Relaxed structures: Mo(110) on ZrO2(110) (polar orthorhombic hafnia structure)

The metal film is strained to fit the substrate, and the learned potential PET-MAD placed it. DFT then relaxed the substrate's upper half and the film's two nearest planes, with the rest of the film rigid.

The substrate's slab alone (48 O and 24 Zr atoms), relaxed in r2SCAN+rVV10:
72
Lattice="0 5.0843 0 -14.6153 0 0 0 0 29.3747" pbc="T T F"
O -9.794 1.207 5.5
O -2.486 1.207 5.5
O -14.202 3.432 5.522
O -6.895 3.432 5.522
O -9.684 3.839 5.686
O -2.376 3.839 5.686
Zr -11.385 0.017 5.941
Zr -4.077 0.017 5.941
O -13.302 0.846 6.035
O -5.995 0.846 6.035
Zr -8.015 5.009 5.969
Zr -0.707 5.009 5.969
O -11.787 3.279 6.818
O -4.48 3.279 6.818
Zr -9.81 2.534 7.251
Zr -2.503 2.534 7.251
Zr -13.64 2.565 7.267
Zr -6.332 2.565 7.267
O -8.114 1.271 7.598
O -0.806 1.271 7.598
O -10.989 0.742 7.717
O -3.681 0.742 7.717
O -8.056 3.832 7.718
O -0.748 3.832 7.718
O -13.272 1.263 9.092
O -5.965 1.263 9.092
O -10.411 3.255 9.13
O -3.103 3.255 9.13
O -13.171 3.813 9.201
O -5.863 3.813 9.201
Zr -7.686 0.022 9.422
Zr -0.378 0.022 9.422
Zr -11.505 5.067 9.591
Zr -4.197 5.067 9.591
O -9.514 0.711 10.001
O -2.206 0.711 10.001
O -7.998 3.253 10.467
O -0.691 3.253 10.467
Zr -13.325 2.525 10.867
Zr -6.017 2.525 10.867
Zr -9.836 2.566 11.035
Zr -2.528 2.566 11.035
O -14.42 0.713 11.326
O -7.113 0.713 11.326
O -11.659 1.271 11.256
O -4.352 1.271 11.256
O -11.557 3.806 11.364
O -4.25 3.806 11.364
O -9.466 1.292 12.739
O -2.158 1.292 12.739
O -13.837 3.287 12.742
O -6.529 3.287 12.742
O -9.408 3.815 12.859
O -2.101 3.815 12.859
Zr -11.189 0.025 13.191
Zr -3.882 0.025 13.191
Zr -7.71 5.077 13.206
Zr -0.402 5.077 13.206
O -13.042 0.739 13.638
O -5.734 0.739 13.638
O -11.525 3.392 14.424
O -4.218 3.392 14.424
Zr -9.507 2.47 14.488
Zr -2.199 2.47 14.488
Zr -13.443 2.56 14.518
Zr -6.135 2.56 14.518
O -7.837 1.299 14.771
O -0.53 1.299 14.771
O -10.629 0.894 14.935
O -3.321 0.894 14.935
O -7.727 3.751 14.958
O -0.42 3.751 14.958

The strained film alone (44 Mo atoms), relaxed in r2SCAN+rVV10:
44
Lattice="0 5.0843 0 -14.6153 0 0 0 0 29.3747" pbc="T T F"
Mo -5.029 0.455 17.2
Mo -2.372 0.918 17.2
Mo -14.33 1.38 17.2
Mo -11.672 1.842 17.2
Mo -9.015 2.304 17.2
Mo -6.358 2.767 17.2
Mo -3.7 3.229 17.2
Mo -1.043 3.691 17.2
Mo -13.001 4.153 17.2
Mo -10.344 4.615 17.2
Mo -7.686 5.078 17.2
Mo -12.339 0.451 19.372
Mo -9.682 0.914 19.372
Mo -7.024 1.376 19.372
Mo -4.367 1.838 19.372
Mo -1.71 2.3 19.372
Mo -13.668 2.763 19.372
Mo -11.01 3.225 19.372
Mo -8.353 3.687 19.372
Mo -5.696 4.149 19.372
Mo -3.038 4.611 19.372
Mo -0.381 5.074 19.372
Mo -5.03 0.453 21.616
Mo -2.373 0.915 21.616
Mo -14.331 1.377 21.616
Mo -11.673 1.84 21.616
Mo -9.016 2.302 21.616
Mo -6.359 2.764 21.616
Mo -3.701 3.226 21.616
Mo -1.044 3.688 21.616
Mo -13.002 4.151 21.616
Mo -10.345 4.613 21.616
Mo -7.687 5.075 21.616
Mo -12.338 0.453 23.839
Mo -9.68 0.915 23.839
Mo -7.023 1.377 23.839
Mo -4.366 1.84 23.839
Mo -1.708 2.302 23.839
Mo -13.666 2.764 23.839
Mo -11.009 3.226 23.839
Mo -8.352 3.688 23.839
Mo -5.694 4.151 23.839
Mo -3.037 4.613 23.839
Mo -0.38 5.075 23.839
